Relaxed structures from a DFT study of W on Se's site in free-standing monolayer 2H-WSe2

They can include metastable forms and reference structures, such as a clean host or a free molecule. Learned potentials proposed many of the starting structures, and made any amorphous part.

A slab (Se71W37, charge +2), relaxed in HSE06:
108
Lattice="19.7233 0 0 -9.8616 17.0809 0 0 0 19" pbc="T T F"
Se 0 1.905 7.707
Se 3.331 1.871 7.881
Se 6.587 1.906 7.949
Se 13.136 1.906 7.949
Se 16.392 1.87 7.88
Se -1.637 4.805 7.881
Se 1.638 4.804 7.882
Se 4.936 4.754 7.94
Se 14.788 4.754 7.94
Se 0 7.65 7.928
Se 9.862 13.287 7.943
Se -8.169 16.118 7.884
Se -4.885 16.111 7.927
Se 4.885 16.111 7.928
Se 8.169 16.118 7.884
Se 9.862 1.907 7.961
Se 8.221 4.754 7.961
Se 11.502 4.753 7.96
Se -3.295 7.607 7.95
Se 3.296 7.607 7.951
Se 6.578 7.599 7.962
Se 9.862 7.598 7.964
Se 13.145 7.6 7.961
Se -4.934 10.443 7.962
Se 4.934 10.443 7.963
Se 8.219 10.442 7.962
Se 11.505 10.442 7.962
Se -1.647 10.455 7.958
Se 1.647 10.455 7.958
Se -6.57 13.28 7.951
Se -3.279 13.282 7.958
Se 0 13.291 7.961
Se 3.28 13.282 7.958
Se 6.57 13.28 7.952
Se -1.632 16.135 7.957
Se 1.632 16.135 7.957
W 0 0.071 9.486
W -1.591 2.822 9.481
W 1.591 2.822 9.483
W 6.579 0.005 9.611
W 9.862 0.01 9.625
W 13.145 0.005 9.611
W 4.916 2.85 9.591
W 14.808 2.85 9.59
W 8.217 2.855 9.623
W 11.507 2.855 9.623
W -3.277 5.687 9.591
W 0 5.728 9.555
W 3.277 5.687 9.592
W 6.569 5.697 9.619
W 9.862 5.701 9.627
W 13.154 5.697 9.618
W -4.932 8.544 9.624
W -1.645 8.549 9.612
W 1.645 8.549 9.612
W 4.932 8.544 9.624
W 8.22 8.546 9.628
W 11.504 8.546 9.628
W -6.577 11.394 9.625
W -3.29 11.391 9.626
W 0 11.394 9.625
W 3.291 11.391 9.626
W 6.577 11.394 9.625
W 9.862 11.401 9.62
W -4.927 14.238 9.612
W -1.643 14.239 9.624
W 1.643 14.239 9.625
W 4.928 14.237 9.613
W -8.222 14.256 9.593
W 8.223 14.256 9.593
W -6.548 17.072 9.554
W 6.548 17.072 9.555
W -0.002 1.909 11.158
Se 3.228 1.882 11.217
Se 16.496 1.881 11.217
Se -1.594 4.709 11.218
Se 1.594 4.709 11.219
Se -8.227 16.203 11.219
Se 8.227 16.203 11.219
Se 6.555 1.906 11.271
Se 9.862 1.908 11.288
Se 13.169 1.906 11.271
Se 4.913 4.74 11.266
Se 14.81 4.74 11.265
Se 8.213 4.751 11.287
Se 11.511 4.751 11.287
Se -3.279 7.578 11.271
Se 0 7.595 11.262
Se 3.279 7.578 11.272
Se 6.572 7.592 11.288
Se 9.862 7.598 11.293
Se 13.151 7.592 11.287
Se -4.934 10.442 11.289
Se -1.645 10.441 11.286
Se 1.645 10.441 11.286
Se 4.934 10.442 11.29
Se 8.221 10.449 11.289
Se 11.502 10.449 11.288
Se -6.585 13.308 11.273
Se -3.29 13.291 11.286
Se 0 13.291 11.289
Se 3.291 13.291 11.286
Se 6.586 13.308 11.273
Se 9.862 13.313 11.267
Se -4.932 16.139 11.262
Se -1.645 16.141 11.285
Se 1.646 16.141 11.285
Se 4.932 16.139 11.262

A slab (Se71W37, charge +1, net moment 1 μB), relaxed in HSE06:
108
Lattice="19.7233 0 0 -9.8616 17.0809 0 0 0 19" pbc="T T F"
Se 0 1.899 7.707
Se 3.35 1.868 7.825
Se 1.623 4.826 7.829
Se -8.162 16.094 7.826
Se 8.139 16.11 7.83
Se 6.583 1.912 7.945
Se 16.453 1.919 7.916
Se -1.653 4.722 7.915
Se 4.935 4.75 7.924
Se -0.017 7.623 7.924
Se 3.288 7.605 7.936
Se 1.638 10.449 7.948
Se -6.583 13.272 7.946
Se 3.276 13.286 7.948
Se 6.564 13.279 7.936
Se 9.86 13.28 7.924
Se -4.889 16.108 7.912
Se 4.897 16.132 7.925
Se 9.866 1.907 7.965
Se 13.154 1.91 7.957
Se 8.222 4.749 7.961
Se 11.505 4.749 7.97
Se 14.786 4.749 7.954
Se -3.295 7.582 7.957
Se 6.575 7.595 7.955
Se 9.862 7.592 7.967
Se 13.145 7.59 7.97
Se -4.937 10.431 7.965
Se -1.654 10.444 7.955
Se 4.928 10.441 7.952
Se 8.216 10.437 7.955
Se 11.504 10.434 7.961
Se -3.285 13.276 7.952
Se -0.005 13.289 7.956
Se -1.634 16.136 7.952
Se 1.635 16.139 7.955
W 0.012 0.025 9.387
W 1.631 2.825 9.385
W 16.426 0.019 9.549
W -0.022 5.694 9.547
W -6.565 17.076 9.524
W 6.57 0.006 9.6
W 9.859 0.007 9.622
W 13.148 0.006 9.61
W -1.517 2.777 9.556
W 4.892 2.848 9.572
W 8.213 2.852 9.622
W 11.512 2.851 9.629
W 14.819 2.854 9.607
W 3.268 5.677 9.564
W 6.563 5.692 9.611
W 9.858 5.697 9.631
W 13.152 5.693 9.63
W 16.444 5.668 9.606
W -1.649 8.54 9.61
W 1.635 8.539 9.597
W 4.924 8.54 9.612
W 8.215 8.543 9.623
W 11.501 8.543 9.631
W 14.792 8.534 9.628
W -3.294 11.387 9.622
W -0.006 11.389 9.616
W 3.284 11.39 9.613
W 6.572 11.395 9.612
W 9.858 11.399 9.612
W 13.142 11.39 9.622
W -4.937 14.236 9.6
W -1.65 14.238 9.617
W 1.64 14.239 9.616
W 4.928 14.243 9.597
W -8.238 14.268 9.573
W 8.224 14.26 9.565
Se 3.175 1.864 11.219
Se 16.529 1.892 11.232
Se -1.592 4.67 11.232
Se 1.578 4.664 11.169
Se 4.894 4.737 11.247
Se -0.003 7.569 11.247
Se 9.85 13.321 11.247
Se -4.949 16.143 11.239
Se 4.949 16.147 11.248
Se -8.244 16.247 11.221
Se 8.256 16.228 11.17
W 0.42 1.661 11.258
Se 6.534 1.908 11.257
Se 9.859 1.903 11.287
Se 13.177 1.901 11.277
Se 8.202 4.747 11.285
Se 11.506 4.746 11.293
Se 14.81 4.735 11.282
Se -3.275 7.567 11.276
Se 3.268 7.562 11.251
Se 6.562 7.589 11.277
Se 9.855 7.596 11.292
Se 13.149 7.591 11.293
Se -4.936 10.439 11.286
Se -1.647 10.434 11.279
Se 1.64 10.431 11.271
Se 4.927 10.441 11.274
Se 8.214 10.451 11.277
Se 11.496 10.451 11.285
Se -6.602 13.316 11.257
Se -3.3 13.292 11.276
Se -0.004 13.288 11.278
Se 3.292 13.292 11.271
Se 6.59 13.318 11.251
Se -1.655 16.14 11.276
Se 1.647 16.138 11.279

A slab (Se71W37, charge +1, net moment 1 μB), relaxed in HSE06:
108
Lattice="19.7233 0 0 -9.8616 17.0809 0 0 0 19" pbc="T T F"
Se 0 1.898 7.706
Se 3.349 1.869 7.825
Se 1.622 4.825 7.828
Se -8.163 16.094 7.826
Se 8.138 16.11 7.829
Se 6.581 1.913 7.945
Se 16.452 1.919 7.916
Se -1.654 4.721 7.916
Se 4.934 4.75 7.923
Se -0.019 7.623 7.924
Se 3.286 7.605 7.935
Se 1.636 10.449 7.947
Se -6.584 13.272 7.946
Se 3.274 13.286 7.947
Se 6.562 13.279 7.935
Se 9.859 13.28 7.924
Se -4.89 16.109 7.912
Se 4.895 16.133 7.924
Se 9.865 1.908 7.965
Se 13.153 1.911 7.957
Se 8.221 4.749 7.961
Se 11.504 4.749 7.97
Se 14.786 4.749 7.954
Se -3.296 7.582 7.958
Se 6.574 7.596 7.955
Se 9.861 7.592 7.967
Se 13.144 7.59 7.97
Se -4.938 10.431 7.965
Se -1.656 10.444 7.955
Se 4.926 10.441 7.952
Se 8.214 10.437 7.955
Se 11.503 10.434 7.961
Se -3.287 13.276 7.953
Se -0.007 13.289 7.955
Se -1.636 16.136 7.953
Se 1.633 16.139 7.955
W 0.011 0.024 9.386
W 1.629 2.825 9.385
W 16.425 0.019 9.548
W -0.022 5.694 9.547
W -6.566 17.076 9.523
W 6.568 0.006 9.6
W 9.858 0.007 9.622
W 13.147 0.007 9.61
W -1.517 2.774 9.555
W 4.891 2.849 9.572
W 8.211 2.853 9.622
W 11.511 2.851 9.629
W 14.819 2.854 9.607
W 3.267 5.677 9.564
W 6.562 5.692 9.611
W 9.857 5.697 9.631
W 13.151 5.693 9.631
W 16.443 5.668 9.607
W -1.651 8.54 9.61
W 1.634 8.54 9.596
W 4.922 8.54 9.611
W 8.213 8.543 9.623
W 11.5 8.543 9.631
W 14.791 8.534 9.629
W -3.295 11.387 9.622
W -0.007 11.389 9.616
W 3.282 11.39 9.612
W 6.571 11.395 9.611
W 9.857 11.399 9.611
W 13.14 11.39 9.623
W -4.939 14.237 9.6
W -1.651 14.238 9.617
W 1.638 14.24 9.616
W 4.927 14.243 9.596
W 8.223 14.26 9.564
W 11.483 14.268 9.573
Se 3.174 1.864 11.22
Se 16.528 1.891 11.232
Se -1.592 4.669 11.232
Se 1.578 4.665 11.169
Se 4.893 4.738 11.246
Se -0.004 7.569 11.247
Se 9.849 13.322 11.247
Se -4.95 16.143 11.239
Se 4.948 16.147 11.247
Se -8.245 16.247 11.221
Se 8.254 16.228 11.169
W 0.422 1.657 11.259
Se 6.533 1.908 11.257
Se 9.858 1.903 11.287
Se 13.176 1.901 11.277
Se 8.201 4.748 11.285
Se 11.505 4.746 11.294
Se 14.81 4.735 11.282
Se -3.276 7.567 11.277
Se 3.266 7.563 11.25
Se 6.56 7.59 11.277
Se 9.853 7.596 11.292
Se 13.148 7.591 11.294
Se -4.937 10.44 11.287
Se -1.648 10.434 11.279
Se 1.639 10.432 11.27
Se 4.925 10.442 11.274
Se 8.212 10.451 11.277
Se 11.494 10.452 11.285
Se -6.604 13.316 11.257
Se -3.301 13.292 11.276
Se -0.005 13.288 11.278
Se 3.291 13.293 11.27
Se 6.589 13.318 11.25
Se -1.657 16.14 11.276
Se 1.645 16.138 11.279

A slab (Se71W37, net moment 2 μB), relaxed in HSE06:
108
Lattice="19.7233 0 0 -9.8616 17.0809 0 0 0 19" pbc="T T F"
Se 1.648 4.89 7.738
Se 8.095 16.055 7.737
Se 0.047 1.871 7.826
Se 3.346 1.869 7.843
Se -8.164 16.096 7.843
Se 6.586 1.905 7.929
Se 9.876 1.899 7.939
Se 13.172 1.902 7.93
Se 16.482 1.898 7.905
Se -1.621 4.705 7.905
Se 4.96 4.748 7.874
Se 8.248 4.736 7.915
Se 11.536 4.734 7.937
Se 14.825 4.726 7.942
Se -3.279 7.569 7.93
Se -0.017 7.631 7.883
Se 3.3 7.64 7.859
Se 6.595 7.591 7.884
Se 9.89 7.575 7.915
Se 13.174 7.57 7.937
Se -4.925 10.425 7.939
Se 4.921 10.444 7.875
Se 8.228 10.421 7.884
Se 11.528 10.417 7.915
Se -1.662 10.452 7.922
Se 1.624 10.464 7.889
Se 6.538 13.25 7.859
Se -6.575 13.271 7.929
Se -3.305 13.293 7.942
Se -0.027 13.3 7.923
Se 3.255 13.289 7.889
Se 9.873 13.258 7.874
Se -4.936 16.135 7.946
Se -1.659 16.143 7.942
Se 1.622 16.141 7.922
Se 4.887 16.127 7.883
W 1.745 3.005 9.39
W 9.776 16.914 9.39
W 0.03 5.713 9.514
W 3.298 5.733 9.497
W 1.647 8.56 9.537
W 4.94 8.552 9.536
W 3.28 11.391 9.547
W 6.569 11.373 9.536
W 4.915 14.221 9.537
W 8.189 14.205 9.497
W 6.573 17.045 9.514
W 3.261 0.015 9.582
W 6.558 0.015 9.603
W 9.855 0.004 9.599
W -1.53 2.781 9.571
W 11.528 2.84 9.6
W 14.839 2.822 9.588
W 4.916 2.865 9.554
W 8.226 2.852 9.592
W -3.242 5.666 9.588
W 6.589 5.699 9.551
W 9.881 5.686 9.586
W 13.177 5.677 9.602
W -4.914 8.524 9.6
W -1.643 8.548 9.576
W 8.23 8.533 9.555
W 11.521 8.527 9.586
W -3.294 11.391 9.599
W -0.009 11.396 9.575
W 9.864 11.372 9.551
W 13.148 11.378 9.592
W -4.952 14.241 9.603
W -1.66 14.243 9.6
W 1.631 14.237 9.575
W 11.482 14.238 9.554
W 3.281 17.076 9.576
W 0.511 1.603 11.022
Se 16.542 1.841 11.217
Se 3.221 1.934 11.245
Se 6.551 1.929 11.244
Se -1.541 4.681 11.217
Se 1.662 4.786 11.161
Se 4.919 4.781 11.191
Se 8.217 4.757 11.238
Se 0.02 7.592 11.202
Se 3.295 7.604 11.188
Se 6.575 7.598 11.208
Se 9.864 7.59 11.237
Se -1.639 10.439 11.246
Se 1.648 10.44 11.217
Se 4.93 10.439 11.203
Se 8.212 10.434 11.208
Se 11.494 10.432 11.238
Se -6.613 13.29 11.244
Se -0.003 13.287 11.245
Se 3.288 13.28 11.217
Se 6.568 13.272 11.188
Se 9.824 13.277 11.191
Se 1.646 16.127 11.246
Se 4.941 16.114 11.202
Se 8.192 16.095 11.161
Se -8.282 16.171 11.245
Se 9.87 1.903 11.258
Se 13.187 1.882 11.251
Se 11.523 4.738 11.258
Se 14.841 4.716 11.253
Se -3.255 7.566 11.251
Se 13.163 7.579 11.258
Se -4.931 10.429 11.258
Se -3.303 13.29 11.263
Se -4.96 16.149 11.256
Se -1.656 16.143 11.263

A slab (Se71W37, net moment 2 μB), relaxed in HSE06:
108
Lattice="19.7233 0 0 -9.8616 17.0809 0 0 0 19" pbc="T T F"
Se -0.001 1.892 7.711
Se 3.311 1.873 7.827
Se 16.416 1.876 7.83
Se -1.648 4.802 7.818
Se 1.647 4.804 7.816
Se -8.211 16.116 7.843
Se 8.211 16.118 7.844
Se 6.57 1.908 7.919
Se 9.862 1.907 7.931
Se 13.155 1.908 7.919
Se 4.932 4.742 7.899
Se 8.218 4.743 7.928
Se 11.504 4.743 7.928
Se 14.79 4.743 7.899
Se -3.298 7.608 7.892
Se 0 7.647 7.863
Se 3.298 7.607 7.893
Se 6.577 7.589 7.918
Se 9.861 7.586 7.925
Se 13.146 7.589 7.918
Se -4.935 10.443 7.909
Se 4.935 10.443 7.911
Se 8.217 10.432 7.914
Se 11.505 10.432 7.914
Se -1.648 10.462 7.898
Se 1.648 10.462 7.899
Se -6.574 13.281 7.897
Se -3.284 13.291 7.906
Se 0.001 13.301 7.91
Se 3.285 13.292 7.907
Se 6.575 13.282 7.899
Se 9.861 13.273 7.888
Se -4.912 16.123 7.884
Se -1.639 16.143 7.916
Se 1.641 16.143 7.917
Se 4.914 16.125 7.886
W -1.586 2.843 9.419
W 1.588 2.842 9.413
W 0.002 0.063 9.467
W -3.276 5.694 9.535
W -0.001 5.726 9.489
W 3.275 5.693 9.535
W -1.645 8.555 9.547
W 1.645 8.555 9.547
W 8.229 14.243 9.54
W 11.495 14.242 9.539
W -6.583 17.067 9.513
W 6.585 17.069 9.515
W 6.565 0.003 9.569
W 9.862 0.006 9.585
W 13.159 0.004 9.57
W 4.889 2.843 9.553
W 8.209 2.849 9.59
W 11.515 2.849 9.59
W 14.834 2.844 9.554
W 6.564 5.69 9.578
W 9.861 5.693 9.591
W 13.158 5.69 9.578
W -4.929 8.544 9.57
W 4.929 8.544 9.571
W 8.216 8.539 9.582
W 11.506 8.539 9.582
W -6.577 11.393 9.571
W -3.29 11.395 9.568
W 0 11.398 9.565
W 3.29 11.395 9.569
W 6.577 11.393 9.572
W 9.862 11.388 9.569
W -4.934 14.239 9.559
W -1.645 14.242 9.573
W 1.646 14.243 9.574
W 4.935 14.239 9.561
Se 3.156 1.873 11.171
Se 6.531 1.901 11.23
Se 9.862 1.901 11.249
Se 13.192 1.902 11.23
Se 16.566 1.876 11.174
Se -1.582 4.707 11.152
Se 1.578 4.704 11.151
Se 4.895 4.736 11.218
Se 8.206 4.746 11.248
Se 11.517 4.746 11.248
Se 14.827 4.738 11.218
Se -3.272 7.582 11.212
Se -0.001 7.594 11.19
Se 3.271 7.581 11.212
Se 6.564 7.59 11.239
Se 9.862 7.594 11.247
Se 13.159 7.591 11.238
Se -4.931 10.444 11.231
Se -1.644 10.442 11.222
Se 1.643 10.442 11.223
Se 4.931 10.444 11.232
Se 8.219 10.446 11.236
Se 11.505 10.446 11.235
Se -6.59 13.306 11.218
Se -3.295 13.293 11.229
Se 0 13.291 11.232
Se 3.296 13.293 11.23
Se 6.591 13.307 11.219
Se 9.862 13.303 11.214
Se -4.957 16.14 11.211
Se -1.654 16.139 11.237
Se 1.654 16.139 11.238
Se 4.958 16.141 11.212
Se -8.26 16.191 11.17
Se 8.262 16.193 11.171
W 0.012 2.071 11.289

A slab (Se71W37, charge -1, net moment 3 μB), relaxed in HSE06:
108
Lattice="19.7233 0 0 -9.8616 17.0809 0 0 0 19" pbc="T T F"
Se 0.001 1.898 7.748
Se 3.318 1.883 7.791
Se 16.409 1.883 7.794
Se 4.936 4.747 7.846
Se 14.791 4.746 7.846
Se -1.645 4.776 7.793
Se 1.647 4.778 7.791
Se 0.002 7.617 7.834
Se 9.863 13.281 7.846
Se -8.19 16.113 7.792
Se -4.907 16.119 7.833
Se 4.911 16.119 7.836
Se 8.192 16.114 7.794
Se 6.584 1.898 7.851
Se 9.864 1.897 7.864
Se 13.143 1.897 7.853
Se 8.222 4.744 7.865
Se 11.505 4.744 7.865
Se -3.289 7.598 7.851
Se 3.293 7.598 7.852
Se 6.577 7.593 7.865
Se 9.863 7.591 7.869
Se 13.15 7.593 7.864
Se -4.929 10.438 7.863
Se -1.643 10.445 7.858
Se 1.647 10.445 7.859
Se 4.932 10.439 7.865
Se 8.218 10.437 7.865
Se 11.508 10.437 7.864
Se -6.569 13.278 7.85
Se -3.28 13.281 7.857
Se 0.002 13.285 7.862
Se 3.284 13.281 7.86
Se 6.572 13.278 7.853
Se -1.635 16.129 7.858
Se 1.64 16.129 7.859
W 0.002 0.009 9.423
W -1.634 2.842 9.424
W 1.638 2.843 9.42
W 9.863 -0.002 9.523
W 4.925 2.842 9.494
W 8.218 2.844 9.523
W 11.509 2.844 9.524
W 14.802 2.842 9.495
W -3.278 5.69 9.495
W 0.001 5.707 9.471
W 3.281 5.689 9.494
W 6.573 5.692 9.519
W 9.863 5.692 9.528
W 13.154 5.692 9.52
W -4.926 8.54 9.523
W -1.641 8.543 9.511
W 1.644 8.543 9.511
W 4.929 8.54 9.524
W 8.219 8.541 9.528
W 11.508 8.541 9.528
W -6.572 11.39 9.522
W -3.284 11.388 9.522
W 0.002 11.388 9.522
W 3.288 11.388 9.524
W 6.575 11.39 9.525
W 9.863 11.391 9.52
W -8.216 14.242 9.494
W -4.926 14.233 9.51
W -1.641 14.234 9.521
W 1.645 14.234 9.523
W 4.93 14.233 9.513
W 8.22 14.242 9.495
W -6.561 17.073 9.47
W -3.284 17.079 9.51
W 3.287 17.079 9.513
W 6.564 17.074 9.474
Se 3.224 1.888 11.13
Se 16.503 1.889 11.132
Se -1.601 4.693 11.132
Se 1.604 4.693 11.131
Se -8.241 16.193 11.131
Se 8.245 16.193 11.132
Se 6.555 1.897 11.171
Se 9.863 1.897 11.184
Se 13.171 1.897 11.172
Se 4.914 4.734 11.163
Se 8.213 4.742 11.184
Se 11.513 4.742 11.184
Se 14.812 4.734 11.163
Se -3.275 7.574 11.171
Se 0.001 7.579 11.161
Se 3.278 7.574 11.172
Se 6.571 7.587 11.184
Se 9.864 7.591 11.188
Se 13.156 7.588 11.184
Se -4.928 10.439 11.183
Se -1.642 10.433 11.18
Se 1.644 10.433 11.181
Se 4.932 10.438 11.185
Se 8.221 10.445 11.185
Se 11.507 10.445 11.184
Se -6.582 13.303 11.171
Se -3.29 13.288 11.18
Se 0.001 13.285 11.184
Se 3.292 13.288 11.182
Se 6.586 13.303 11.173
Se 9.864 13.306 11.163
Se -4.939 16.137 11.16
Se -1.647 16.133 11.18
Se 1.649 16.134 11.182
Se 4.943 16.138 11.163
W 0.005 1.899 11.252

A slab (Se71W37, charge +2), relaxed in rev-vdW-DF2:
108
Lattice="19.8263 0 0 -9.9132 17.1701 0 0 0 19" pbc="T T F"
Se 0 1.908 7.694
Se 3.347 1.876 7.861
Se 6.623 1.909 7.924
Se 9.914 1.911 7.936
Se 13.204 1.909 7.924
Se 16.481 1.877 7.862
Se -1.646 4.821 7.862
Se 1.646 4.822 7.861
Se 4.962 4.773 7.915
Se 8.265 4.772 7.934
Se 11.562 4.772 7.934
Se 14.865 4.773 7.916
Se -3.313 7.642 7.925
Se 3.313 7.643 7.924
Se 6.613 7.633 7.933
Se 9.914 7.631 7.936
Se 13.214 7.633 7.934
Se 0 7.681 7.904
Se -4.959 10.491 7.936
Se -1.656 10.503 7.933
Se 1.656 10.503 7.933
Se 4.96 10.491 7.935
Se 8.262 10.489 7.934
Se 11.565 10.488 7.934
Se -6.603 13.341 7.924
Se -3.297 13.346 7.933
Se 3.297 13.347 7.933
Se 6.603 13.342 7.924
Se 9.913 13.349 7.915
Se 0 13.355 7.937
Se -8.213 16.196 7.861
Se -4.913 16.191 7.904
Se -1.641 16.214 7.933
Se 1.642 16.214 7.933
Se 4.914 16.191 7.904
Se 8.213 16.196 7.861
W 0 0.057 9.489
W -1.602 2.833 9.491
W 1.604 2.833 9.489
W 6.613 0.001 9.607
W 9.913 0.005 9.62
W 13.214 0 9.607
W 4.945 2.858 9.585
W 8.261 2.865 9.617
W 11.566 2.865 9.618
W 14.882 2.858 9.586
W -3.295 5.715 9.586
W 3.296 5.715 9.585
W 6.606 5.721 9.611
W 9.913 5.726 9.62
W 13.221 5.721 9.612
W 0 5.75 9.552
W -1.654 8.588 9.607
W 1.655 8.588 9.607
W 4.959 8.583 9.617
W 8.263 8.584 9.62
W 11.564 8.584 9.621
W 14.868 8.583 9.618
W -3.308 11.445 9.62
W 0 11.447 9.619
W 3.308 11.445 9.62
W 6.612 11.446 9.617
W 13.215 11.446 9.618
W 9.913 11.451 9.612
W -8.264 14.321 9.586
W -4.955 14.305 9.607
W -1.652 14.308 9.619
W 1.652 14.308 9.619
W 4.955 14.305 9.607
W 8.264 14.321 9.586
W -6.585 17.157 9.552
W 6.586 17.157 9.553
W 0.003 1.907 11.164
Se 3.252 1.888 11.236
Se 16.575 1.888 11.237
Se -1.608 4.734 11.237
Se 1.609 4.734 11.236
Se -8.27 16.272 11.237
Se 8.27 16.272 11.236
Se 6.591 1.911 11.286
Se 9.913 1.913 11.302
Se 13.236 1.911 11.287
Se 4.941 4.761 11.278
Se 8.256 4.771 11.3
Se 11.57 4.771 11.301
Se 14.886 4.76 11.279
Se -3.298 7.614 11.287
Se 0 7.628 11.277
Se 3.298 7.614 11.286
Se 6.608 7.626 11.3
Se 9.913 7.631 11.306
Se 13.219 7.626 11.301
Se -4.96 10.491 11.303
Se -1.654 10.489 11.3
Se 1.654 10.489 11.3
Se 4.961 10.491 11.302
Se 8.265 10.496 11.3
Se 11.562 10.496 11.301
Se -6.62 13.369 11.286
Se -3.308 13.355 11.3
Se 0 13.355 11.303
Se 3.309 13.355 11.3
Se 6.621 13.369 11.286
Se 9.913 13.373 11.278
Se -4.959 16.218 11.277
Se -1.654 16.22 11.3
Se 1.655 16.22 11.3
Se 4.959 16.218 11.277
